Relaxed structures from a DFT study of H2O adsorbed on β-Si3N4(0001) with 6.0 NH2 and 6.0 NH per nm²

They can include metastable forms and reference structures, such as a clean host or a free molecule. Learned potentials proposed many of the starting structures, and made any amorphous part.

A slab (H47N69OSi45), relaxed in r2SCAN+rVV10 with the first 60 atoms held:
162
Lattice="13.1581 0 0 -6.5791 11.3953 0 0 0 26" pbc="T T F"
H 10.907 0.976 5
H 6.859 1.361 5
H 1.971 1.461 5
H 4.328 4.775 5
H 0.28 5.159 5
H 8.55 5.26 5
H -2.251 8.573 5
H 6.859 8.957 5
H 1.971 9.058 5
H 4.546 1.866 5.36
H -0.657 2.727 5.36
H 9.268 3.005 5.359
H -2.033 5.664 5.36
H 5.922 6.525 5.36
H 2.689 6.803 5.359
H 4.546 9.463 5.36
H -0.657 10.323 5.36
H -3.89 10.602 5.359
N 8.772 0 6.197
Si 10.487 0.212 6.197
Si 7.731 1.379 6.197
Si 1.52 2.207 6.197
N -0.203 2.392 6.197
N 4.609 2.426 6.197
N 8.752 2.779 6.197
N 2.193 3.798 6.197
Si 3.908 4.011 6.197
Si 1.152 5.177 6.197
Si 8.099 6.006 6.197
N -1.97 6.225 6.197
N 6.376 6.191 6.197
N 2.173 6.577 6.197
N -4.386 7.597 6.197
Si -2.672 7.809 6.197
Si 7.731 8.975 6.197
Si 1.52 9.804 6.197
N -0.203 9.989 6.197
N 4.609 10.023 6.197
N -4.406 10.375 6.197
N 4.386 0 7.649
N 10.985 1.02 7.649
N 1.97 1.372 7.649
N 6.782 1.406 7.649
Si 5.059 1.591 7.649
Si -1.152 2.42 7.649
Si 9.251 3.586 7.649
N -2.193 3.799 7.649
N 4.406 4.818 7.649
N 0.203 5.205 7.649
N 8.549 5.171 7.649
Si -1.52 5.389 7.649
Si 5.427 6.218 7.649
Si 2.672 7.384 7.649
N 4.386 7.597 7.649
N -2.173 8.617 7.649
N 1.97 8.969 7.649
N 6.782 9.003 7.649
Si 5.059 9.188 7.649
Si -1.152 10.017 7.649
Si -3.908 11.183 7.649
Si 10.494 0.199 9.102
Si 7.739 1.388 9.1
Si 1.508 2.21 9.107
N -0.218 2.391 9.092
N 4.619 2.413 9.097
N 8.757 2.793 9.094
N 2.195 3.8 9.122
Si 3.913 4 9.103
Si 1.16 5.188 9.101
Si 8.084 6.007 9.102
N -1.96 6.213 9.095
N 6.359 6.188 9.097
N 2.182 6.59 9.095
N -4.386 7.597 9.131
Si -2.666 7.796 9.1
Si 7.738 8.987 9.103
Si 1.507 9.803 9.102
N -0.218 9.988 9.095
N 4.618 10.008 9.097
N -4.4 10.39 9.097
N 2.193 11.394 9.131
Si -1.167 2.41 10.549
N 4.385 0 10.65
N 10.985 1.004 10.554
N 1.954 1.388 10.563
N 6.796 1.413 10.559
Si 5.074 1.584 10.554
Si 9.25 3.607 10.551
N -2.193 3.803 10.639
N 4.416 4.792 10.561
N 0.219 5.217 10.555
N 8.531 5.177 10.558
Si -1.498 5.387 10.555
Si 5.417 6.201 10.561
Si 2.667 7.394 10.559
N -2.171 8.602 10.556
N 1.956 8.972 10.556
N 6.796 9.006 10.557
Si 5.076 9.178 10.557
Si -1.167 10.006 10.551
Si -3.92 11.21 10.556
N 4.386 7.592 10.653
N -0.175 2.417 11.929
N 4.578 2.447 11.945
N 8.766 2.726 11.933
N 6.424 6.215 11.944
N -2.011 6.255 11.936
N 2.168 6.518 11.94
N -0.152 10.008 11.928
N 4.565 10.048 11.938
N -4.417 10.32 11.923
Si 10.484 0.227 12.021
Si 7.741 1.365 12.006
Si 1.513 2.205 12.049
Si 3.895 4.016 12.024
Si 1.147 5.147 12.022
Si 8.119 6.007 12.024
Si -2.684 7.823 12.013
Si 7.722 8.96 12.023
Si 1.544 9.802 12.02
N 2.199 3.787 12.16
N -4.384 7.599 12.192
N 2.195 11.393 12.186
H 9.529 2.673 12.608
H -0.522 3.074 12.625
H -2.414 5.621 12.625
H 2.923 6.474 12.625
H 6.081 6.888 12.628
H 4.156 9.417 12.625
H -0.525 10.619 12.644
H 4.317 1.804 12.686
H -3.787 10.458 12.705
N 10.913 1.125 13.433
N 4.33 4.909 13.436
N 0.156 5.057 13.427
N 8.688 5.176 13.429
N 6.729 8.897 13.435
N 2.093 8.973 13.43
N 1.773 1.404 13.541
N 6.774 1.385 13.468
N -2.177 8.672 13.46
H 1.31 0.504 13.579
H 11.887 1.35 13.58
H 6.25 2.249 13.574
H 8.397 4.218 13.555
H 5.303 5.129 13.585
H -0.498 5.795 13.633
H 1.802 8.016 13.564
H -1.169 8.683 13.569
H 6.058 9.639 13.569
H 2.698 1.267 13.932
H 5.27 0.411 14.078
H -2.214 10.537 14.051
H 10.482 0.795 14.285
H 7.375 1.265 14.277
H 3.873 4.609 14.285
H 0.595 4.679 14.254
H 8.611 5.702 14.288
H -2.593 8.246 14.282
H 7.223 8.686 14.291
H 2.049 9.504 14.288
O 4.394 0.071 14.356

A slab (H47N69OSi45), relaxed in r2SCAN+rVV10 with the first 60 atoms held:
162
Lattice="13.1581 0 0 -6.5791 11.3953 0 0 0 26" pbc="T T F"
H 10.907 0.976 5
H 6.859 1.361 5
H 1.971 1.461 5
H 4.328 4.775 5
H 0.28 5.159 5
H 8.55 5.26 5
H -2.251 8.573 5
H 6.859 8.957 5
H 1.971 9.058 5
H 4.546 1.866 5.36
H -0.657 2.727 5.36
H 9.268 3.005 5.359
H -2.033 5.664 5.36
H 5.922 6.525 5.36
H 2.689 6.803 5.359
H 4.546 9.463 5.36
H -0.657 10.323 5.36
H -3.89 10.602 5.359
N 8.772 0 6.197
Si 10.487 0.212 6.197
Si 7.731 1.379 6.197
Si 1.52 2.207 6.197
N -0.203 2.392 6.197
N 4.609 2.426 6.197
N 8.752 2.779 6.197
N 2.193 3.798 6.197
Si 3.908 4.011 6.197
Si 1.152 5.177 6.197
Si 8.099 6.006 6.197
N -1.97 6.225 6.197
N 6.376 6.191 6.197
N 2.173 6.577 6.197
N -4.386 7.597 6.197
Si -2.672 7.809 6.197
Si 7.731 8.975 6.197
Si 1.52 9.804 6.197
N -0.203 9.989 6.197
N 4.609 10.023 6.197
N -4.406 10.375 6.197
N 4.386 0 7.649
N 10.985 1.02 7.649
N 1.97 1.372 7.649
N 6.782 1.406 7.649
Si 5.059 1.591 7.649
Si -1.152 2.42 7.649
Si 9.251 3.586 7.649
N -2.193 3.799 7.649
N 4.406 4.818 7.649
N 0.203 5.205 7.649
N 8.549 5.171 7.649
Si -1.52 5.389 7.649
Si 5.427 6.218 7.649
Si 2.672 7.384 7.649
N 4.386 7.597 7.649
N -2.173 8.617 7.649
N 1.97 8.969 7.649
N 6.782 9.003 7.649
Si 5.059 9.188 7.649
Si -1.152 10.017 7.649
Si -3.908 11.183 7.649
N 8.772 0 9.131
Si 10.493 0.199 9.102
Si 7.739 1.39 9.1
Si 1.507 2.21 9.1
N -0.218 2.389 9.094
N 4.617 2.414 9.095
N 8.757 2.793 9.094
N 2.194 3.799 9.13
Si 3.915 4.001 9.102
Si 1.16 5.19 9.102
Si 8.085 6.008 9.101
N -1.962 6.212 9.092
N 6.359 6.191 9.095
N 2.182 6.592 9.096
N 8.769 7.597 9.122
Si -2.668 7.798 9.106
Si 7.737 8.986 9.103
Si 1.506 9.805 9.103
N -0.219 9.987 9.097
N 4.619 10.01 9.097
N -4.4 10.391 9.097
Si -1.504 5.382 10.549
N 10.988 1.001 10.558
N 1.957 1.381 10.559
N 6.794 1.416 10.556
Si 5.076 1.583 10.551
Si -1.17 2.409 10.551
Si 9.242 3.607 10.555
N 10.962 3.796 10.639
N 4.41 4.805 10.557
N 0.218 5.213 10.554
N 8.531 5.178 10.554
Si 5.421 6.209 10.559
Si 2.671 7.404 10.557
N -2.179 8.596 10.562
N 1.961 8.98 10.557
N 6.8 9.025 10.561
Si 5.08 9.188 10.561
Si -1.169 9.993 10.556
Si -3.909 11.199 10.554
N -2.192 11.394 10.649
N 4.39 7.599 10.653
N -0.165 2.429 11.933
N 4.567 2.462 11.928
N 8.747 2.727 11.935
N -2.005 6.237 11.929
N 6.429 6.215 11.94
N 2.174 6.526 11.938
N -0.15 10.006 11.923
N 4.564 10.053 11.944
N -4.408 10.337 11.945
Si 10.475 0.229 12.023
Si 7.725 1.361 12.012
Si 1.527 2.223 12.006
Si 3.898 4.033 12.02
Si 1.14 5.167 12.021
Si 8.128 6.016 12.021
Si -2.666 7.805 12.049
Si 7.733 8.961 12.024
Si 1.537 9.805 12.023
N 8.769 0.001 12.192
N 2.194 3.801 12.187
N -4.379 7.607 12.16
H 4.225 1.833 12.645
H 9.497 2.696 12.625
H -0.5 3.117 12.608
H -2.402 5.607 12.625
H 2.925 6.487 12.625
H 6.09 6.891 12.624
H 4.153 9.419 12.628
H -3.718 10.431 12.685
H -0.587 10.479 12.705
N 10.911 1.136 13.429
N 4.341 4.922 13.43
N 0.147 5.09 13.433
N 8.7 5.202 13.427
N 6.742 8.892 13.436
N 2.088 8.976 13.435
N 1.994 1.375 13.468
N 6.738 1.378 13.46
N -2.102 8.431 13.54
H 1.509 0.49 13.576
H 11.886 1.363 13.555
H 6.228 2.248 13.569
H 8.387 4.267 13.632
H 5.316 5.15 13.563
H -0.535 5.821 13.579
H 1.781 8.024 13.57
H -1.091 8.473 13.582
H 6.065 9.625 13.585
H -2.442 9.303 13.93
H 5.147 0.418 14.047
H 3.594 0.559 14.07
H 10.494 0.806 14.288
H 7.316 1.23 14.281
H 1.801 1.956 14.277
H 3.904 4.619 14.288
H 0.649 4.883 14.285
H 8.807 5.771 14.254
H 7.232 8.648 14.285
H 2.023 9.51 14.291
O -2.251 11.369 14.347

A slab (H47N69OSi45), relaxed in r2SCAN+rVV10 with the first 60 atoms held:
162
Lattice="13.1581 0 0 -6.5791 11.3953 0 0 0 26" pbc="T T F"
H 10.907 0.976 5
H 6.859 1.361 5
H 1.971 1.461 5
H 4.328 4.775 5
H 0.28 5.159 5
H 8.55 5.26 5
H -2.251 8.573 5
H 6.859 8.957 5
H 1.971 9.058 5
H 4.546 1.866 5.36
H -0.657 2.727 5.36
H 9.268 3.005 5.359
H -2.033 5.664 5.36
H 5.922 6.525 5.36
H 2.689 6.803 5.359
H 4.546 9.463 5.36
H -0.657 10.323 5.36
H -3.89 10.602 5.359
N 8.772 0 6.197
Si 10.487 0.212 6.197
Si 7.731 1.379 6.197
Si 1.52 2.207 6.197
N -0.203 2.392 6.197
N 4.609 2.426 6.197
N 8.752 2.779 6.197
N 2.193 3.798 6.197
Si 3.908 4.011 6.197
Si 1.152 5.177 6.197
Si 8.099 6.006 6.197
N -1.97 6.225 6.197
N 6.376 6.191 6.197
N 2.173 6.577 6.197
N -4.386 7.597 6.197
Si -2.672 7.809 6.197
Si 7.731 8.975 6.197
Si 1.52 9.804 6.197
N -0.203 9.989 6.197
N 4.609 10.023 6.197
N -4.406 10.375 6.197
N 4.386 0 7.649
N 10.985 1.02 7.649
N 1.97 1.372 7.649
N 6.782 1.406 7.649
Si 5.059 1.591 7.649
Si -1.152 2.42 7.649
Si 9.251 3.586 7.649
N -2.193 3.799 7.649
N 4.406 4.818 7.649
N 0.203 5.205 7.649
N 8.549 5.171 7.649
Si -1.52 5.389 7.649
Si 5.427 6.218 7.649
Si 2.672 7.384 7.649
N 4.386 7.597 7.649
N -2.173 8.617 7.649
N 1.97 8.969 7.649
N 6.782 9.003 7.649
Si 5.059 9.188 7.649
Si -1.152 10.017 7.649
Si -3.908 11.183 7.649
Si 10.495 0.2 9.103
Si 7.741 1.387 9.1
Si 1.507 2.21 9.098
N -0.22 2.388 9.098
N 4.615 2.414 9.098
N 8.76 2.792 9.096
N 2.191 3.799 9.117
Si 3.909 4.003 9.102
Si 1.159 5.189 9.102
Si 8.084 6.006 9.102
N -1.964 6.21 9.096
N 6.36 6.19 9.096
N 2.18 6.592 9.095
N -4.387 7.597 9.13
Si -2.666 7.795 9.101
Si 7.738 8.987 9.102
Si 1.507 9.804 9.102
N -0.218 9.988 9.095
N 4.618 10.01 9.096
N -4.398 10.388 9.095
N 2.196 11.394 9.129
N 1.961 1.379 10.548
N 10.988 1.002 10.56
N 6.799 1.404 10.555
Si 5.079 1.584 10.55
Si -1.16 2.405 10.563
Si 9.25 3.604 10.555
N 4.399 4.81 10.552
N 0.216 5.217 10.553
N 8.533 5.176 10.556
Si -1.5 5.386 10.558
Si 5.414 6.205 10.557
Si 2.666 7.397 10.559
N -2.171 8.599 10.555
N 1.952 8.973 10.557
N 6.794 9.016 10.556
Si 5.074 9.183 10.557
Si -1.164 10.002 10.554
Si -3.912 11.198 10.555
N -2.19 3.797 10.654
N 4.386 7.597 10.652
N -2.191 11.393 10.654
N 4.594 2.476 11.924
N 8.75 2.729 11.937
N 6.418 6.204 11.941
N -2.01 6.255 11.939
N 2.165 6.529 11.941
N -0.158 10.01 11.939
N 4.562 10.05 11.941
N -4.406 10.32 11.936
Si 10.475 0.226 12.023
Si 7.731 1.363 12.012
Si 1.541 2.222 12.004
N -0.156 2.401 11.951
Si 3.9 4.037 12.024
Si 1.141 5.16 12.023
Si 8.115 6.005 12.021
Si -2.684 7.821 12.018
Si 7.721 8.958 12.019
Si 1.537 9.799 12.021
N 2.2 3.8 12.13
N 8.77 7.596 12.183
N 2.189 11.39 12.186
H 9.507 2.681 12.619
H -0.477 3.101 12.622
H -2.405 5.622 12.633
H 2.913 6.487 12.632
H 6.069 6.864 12.635
H 4.145 9.414 12.62
H -3.658 10.273 12.627
H -0.53 10.644 12.641
H 4.668 1.926 12.767
N 10.9 1.132 13.43
N 0.163 5.052 13.431
N 8.683 5.18 13.43
N -2.245 8.726 13.431
N 6.722 8.891 13.427
N 2.095 8.974 13.431
N 6.748 1.343 13.454
N 1.911 1.412 13.509
N 4.302 4.891 13.458
H 1.431 0.519 13.567
H 2.894 1.2 13.639
H 11.868 1.376 13.573
H 8.386 4.226 13.57
H -0.49 5.795 13.624
H 1.792 8.022 13.579
H -1.256 8.875 13.579
H 6.045 9.628 13.562
H 6.363 2.236 13.733
H 5.263 5.115 13.659
H 7.243 0.941 14.24
H 10.458 0.828 14.286
H 3.771 4.617 14.278
H 0.662 4.74 14.259
H 8.627 5.716 14.284
H -2.686 8.385 14.274
H 7.211 8.672 14.284
H 2.071 9.512 14.285
H 1.91 2.774 14.771
O 2.061 3.554 15.361
H 1.918 3.223 16.251
